Relaxed structures from a DFT study of these cases:
- Fe (Im-3m)
- pseudomorphic Fe on Ta(110)

They can include metastable forms and reference structures, such as a clean host or a free molecule. Learned potentials proposed many of the starting structures, and made any amorphous part.

Whole layers (FeTa8, net moment 2.4 μB), relaxed in r2SCAN+rVV10 with the first 2 atoms held:
9
Lattice="2.8529 0 0 1.9019 2.6897 0 0 0 38.3" pbc="T T F"
Ta 0 0 2
Ta 0.951 1.345 4.329
Ta 2.853 0 6.643
Ta 3.803 1.345 8.977
Ta 2.851 0.001 11.305
Ta 3.802 1.345 13.643
Ta 2.852 0 15.954
Ta 3.802 1.344 18.302
Fe 1.901 2.688 20.226

Whole layers (FeTa8, net moment 2.1 μB), relaxed in PBEsol with the first 2 atoms held:
9
Lattice="2.8418 0 0 1.8946 2.6793 0 0 0 38.1522" pbc="T T F"
Ta 0 0 1.992
Ta 0.947 1.34 4.313
Ta 0 0 6.616
Ta 0.948 1.34 8.936
Ta 0 0 11.254
Ta 0.948 1.339 13.577
Ta 0.001 0 15.879
Ta 0.948 1.339 18.219
Fe 1.895 2.679 20.065

Whole layers (FeTa8, net moment 2.1 μB), relaxed in rev-vdW-DF2 with the first 2 atoms held:
9
Lattice="2.8583 0 0 1.9055 2.6948 0 0 0 38.3732" pbc="T T F"
Ta 0 0 2.004
Ta 0.953 1.347 4.338
Ta 1.906 2.694 6.654
Ta 0.954 1.347 8.987
Ta 1.907 2.694 11.319
Ta 0.955 1.346 13.655
Ta 1.908 2.693 15.97
Ta 0.956 1.345 18.323
Fe 1.909 2.693 20.192

Whole layers (FeTa8, net moment 2.2 μB), relaxed in RPBE with the first 2 atoms held:
9
Lattice="2.8918 0 0 1.9279 2.7264 0 0 0 38.8232" pbc="T T F"
Ta 0 0 2.027
Ta 0.964 1.363 4.388
Ta 1.928 2.726 6.733
Ta 0.965 1.363 9.097
Ta 1.929 2.725 11.458
Ta 0.966 1.362 13.824
Ta 1.929 2.725 16.168
Ta 0.966 1.361 18.547
Fe 1.93 2.724 20.46

Whole layers (Fe2Ta8, net moment 5.4 μB), relaxed in r2SCAN+rVV10 with the first 2 atoms held:
10
Lattice="2.8529 0 0 1.9019 2.6897 0 0 0 38.3" pbc="T T F"
Ta 0 0 2
Ta 0.951 1.345 4.329
Ta 2.853 0.001 6.643
Ta 3.804 1.347 8.978
Ta 2.853 0.003 11.306
Ta 3.805 1.35 13.636
Ta 2.854 0.006 15.971
Ta 3.805 1.351 18.276
Fe 2.855 0.006 20.299
Fe 0.956 1.349 21.942

Whole layers (Fe2Ta8, net moment 4.9 μB), relaxed in PBEsol with the first 2 atoms held:
10
Lattice="2.8418 0 0 1.8946 2.6793 0 0 0 38.1522" pbc="T T F"
Ta 0 0 1.992
Ta 0.947 1.34 4.313
Ta 1.895 2.679 6.617
Ta 0.948 1.34 8.938
Ta 1.895 2.679 11.258
Ta 0.949 1.339 13.574
Ta 1.897 2.677 15.898
Ta 0.951 1.337 18.197
Fe 1.899 2.676 20.147
Fe 0.953 1.336 21.718

Whole layers (Fe2Ta8, net moment 4.9 μB), relaxed in rev-vdW-DF2 with the first 2 atoms held:
10
Lattice="2.8583 0 0 1.9055 2.6948 0 0 0 38.3732" pbc="T T F"
Ta 0 0 2.004
Ta 0.953 1.347 4.338
Ta 1.906 2.694 6.655
Ta 0.953 1.348 8.989
Ta 0 0 11.323
Ta 0.953 1.347 13.652
Ta 1.906 2.694 15.989
Ta 0.953 1.347 18.3
Fe 1.906 2.694 20.274
Fe 0.955 1.345 21.874

Whole layers (Fe2Ta8, net moment 5.1 μB), relaxed in RPBE with the first 2 atoms held:
10
Lattice="2.8918 0 0 1.9279 2.7264 0 0 0 38.8232" pbc="T T F"
Ta 0 0 2.027
Ta 0.964 1.363 4.388
Ta 0 0 6.734
Ta 0.964 1.363 9.098
Ta 0 0 11.461
Ta 0.964 1.363 13.82
Ta 0 0 16.188
Ta 3.855 1.364 18.523
Fe 2.891 0.001 20.547
Fe 3.853 1.365 22.201

Whole layers (Fe3Ta8, net moment 8.1 μB), relaxed in r2SCAN+rVV10 with the first 2 atoms held:
11
Lattice="2.8529 0 0 1.9019 2.6897 0 0 0 38.3" pbc="T T F"
Ta 0 0 2
Ta 0.951 1.345 4.329
Ta 0 0 6.643
Ta 0.952 1.345 8.975
Ta 0.002 0 11.305
Ta 0.953 1.345 13.639
Ta 0.002 0.002 15.962
Ta 3.804 1.347 18.274
Fe 2.852 0.003 20.277
Fe 3.799 1.35 22.025
Fe 2.844 0.009 23.693

Whole layers (Fe3Ta8, net moment 7.1 μB), relaxed in PBEsol with the first 2 atoms held:
11
Lattice="2.8418 0 0 1.8946 2.6793 0 0 0 38.1522" pbc="T T F"
Ta 0 0 1.992
Ta 0.947 1.34 4.313
Ta 1.895 2.679 6.617
Ta 0.948 1.339 8.937
Ta 1.895 2.678 11.255
Ta 0.948 1.339 13.575
Ta 1.895 2.678 15.894
Ta 0.948 1.338 18.204
Fe 1.895 2.678 20.115
Fe 0.949 1.338 21.766
Fe 1.896 2.677 23.362

Whole layers (Fe3Ta8, net moment 7.3 μB), relaxed in rev-vdW-DF2 with the first 2 atoms held:
11
Lattice="2.8583 0 0 1.9055 2.6948 0 0 0 38.3732" pbc="T T F"
Ta 0 0 2.004
Ta 0.953 1.347 4.338
Ta 0 0 6.656
Ta 0.953 1.348 8.99
Ta 0 0.001 11.322
Ta 0.953 1.348 13.658
Ta 0.001 0.001 15.989
Ta 0.954 1.348 18.313
Fe 0.001 0.001 20.247
Fe 0.954 1.348 21.93
Fe 0.002 0 23.555

Whole layers (Fe3Ta8, net moment 7.6 μB), relaxed in RPBE with the first 2 atoms held:
11
Lattice="2.8918 0 0 1.9279 2.7264 0 0 0 38.8232" pbc="T T F"
Ta 0 0 2.027
Ta 0.964 1.363 4.388
Ta 0 0 6.734
Ta 0.964 1.363 9.097
Ta 0 0 11.46
Ta 3.856 1.363 13.824
Ta 0 0 16.182
Ta 0.965 1.363 18.53
Fe 0.001 0 20.52
Fe 0.965 1.363 22.282
Fe 1.93 2.725 23.96

Whole layers (FeTa8, net moment 1.7 μB), relaxed in r2SCAN+rVV10 with the first 2 atoms held:
9
Lattice="2.8529 0 0 1.9019 2.6897 0 0 0 38.3" pbc="T T F"
Ta 0 0 2
Ta 0.951 1.345 4.329
Ta 0 0 6.642
Ta 0.952 1.344 8.976
Ta 1.902 2.689 11.309
Ta 0.951 1.344 13.639
Ta 1.902 2.689 15.944
Fe 0.951 1.344 17.951
Ta 1.901 2.688 19.866

Whole layers (FeTa8, net moment 1.2 μB), relaxed in PBEsol with the first 2 atoms held:
9
Lattice="2.8418 0 0 1.8946 2.6793 0 0 0 38.1522" pbc="T T F"
Ta 0 0 1.992
Ta 0.947 1.34 4.313
Ta 0 0 6.616
Ta 3.789 1.34 8.938
Ta 2.841 0.001 11.257
Ta 3.788 1.341 13.574
Ta 2.841 0 15.877
Fe 0.948 1.341 17.805
Ta 0.001 0.002 19.619

Whole layers (FeTa8, net moment 1.3 μB), relaxed in rev-vdW-DF2 with the first 2 atoms held:
9
Lattice="2.8583 0 0 1.9055 2.6948 0 0 0 38.3732" pbc="T T F"
Ta 0 0 2.004
Ta 0.953 1.347 4.338
Ta 0 0 6.654
Ta 0.953 1.347 8.99
Ta 0 0 11.322
Ta 0.953 1.348 13.654
Ta 1.906 2.694 15.968
Fe 0.955 1.348 17.919
Ta 0.003 0.001 19.757

Whole layers (FeTa8, net moment 1.4 μB), relaxed in RPBE with the first 2 atoms held:
9
Lattice="2.8918 0 0 1.9279 2.7264 0 0 0 38.8232" pbc="T T F"
Ta 0 0 2.027
Ta 0.964 1.363 4.388
Ta 0 0 6.733
Ta 0.964 1.363 9.098
Ta 2.891 0 11.461
Ta 3.855 1.364 13.825
Ta 2.891 0 16.161
Fe 0.964 1.363 18.166
Ta 0 0 20.059
